Relaxed surfaces of Ta3C2Ga2 (R-3m)

Miller indices refer to the conventional cell with roughly a = 3.1 Å, c = 34.7 Å. A slab's termination, or an adsorbate's site, needn't be the most stable one. Unless it was free, the lattice is the bulk crystal's, which may come from another functional.

A (0001) slab (2 C, 2 Ga and 3 Ta atoms), relaxed in RPBE with the first 4 atoms held:
7
Lattice="3.1371 0 0 -1.5686 2.7168 0 0 0 24.5235" pbc="T T F"
Ga 0 0 6.158
Ta 0 1.811 8.436
C 1.569 0.906 9.677
Ta 0 0 11.012
C 0 1.811 12.327
Ta 1.569 0.906 13.576
Ga 0 0 15.856

A (0001) slab with H added as an adsorbate (8 C, 8 Ga, 1 H and 12 Ta atoms), relaxed in RPBE with the first 16 atoms held:
29
Lattice="6.2742 0 0 -3.1371 5.4336 0 0 0 24.5235" pbc="T T F"
Ga 0 0 6.158
Ga 3.137 0 6.158
Ga -1.569 2.717 6.158
Ga 1.569 2.717 6.158
Ta 0 1.811 8.436
Ta 3.137 1.811 8.436
Ta -1.569 4.528 8.436
Ta 1.569 4.528 8.436
C 1.569 0.906 9.677
C 4.706 0.906 9.677
C 0 3.622 9.677
C 3.137 3.622 9.677
Ta 0 0 11.012
Ta 3.137 0 11.012
Ta -1.569 2.717 11.012
Ta 1.569 2.717 11.012
C 0 1.811 12.322
C 3.137 1.829 12.327
C -1.585 4.519 12.328
C 1.584 4.519 12.327
Ta 1.582 0.898 13.559
Ta 4.693 0.898 13.559
Ta 0 3.638 13.559
Ta 3.137 3.622 13.63
Ga 3.147 0.006 15.777
Ga -0.004 0.19 15.786
Ga -1.405 2.618 15.786
Ga 1.369 2.601 15.79
H -0.002 5.432 17.342

A (0001) slab (8 C, 8 Ga and 12 Ta atoms), relaxed in RPBE with the first 16 atoms held:
28
Lattice="6.2742 0 0 -3.1371 5.4336 0 0 0 24.5235" pbc="T T F"
Ga 0 0 6.158
Ga 3.137 0 6.158
Ga -1.569 2.717 6.158
Ga 1.569 2.717 6.158
Ta 0 1.811 8.436
Ta 3.137 1.811 8.436
Ta -1.569 4.528 8.436
Ta 1.569 4.528 8.436
C 1.569 0.906 9.677
C 4.706 0.906 9.677
C 0 3.622 9.677
C 3.137 3.622 9.677
Ta 0 0 11.012
Ta 3.137 0 11.012
Ta -1.569 2.717 11.012
Ta 1.569 2.717 11.012
C 0 1.811 12.335
C 3.137 1.83 12.327
C -1.584 4.519 12.327
C 1.584 4.519 12.327
Ta 1.585 0.896 13.542
Ta 4.688 0.896 13.542
Ta 0 3.642 13.542
Ta 3.137 3.622 13.642
Ga -0.001 0.171 15.778
Ga -1.42 2.63 15.778
Ga 1.421 2.631 15.784
Ga -0.006 5.431 16.21
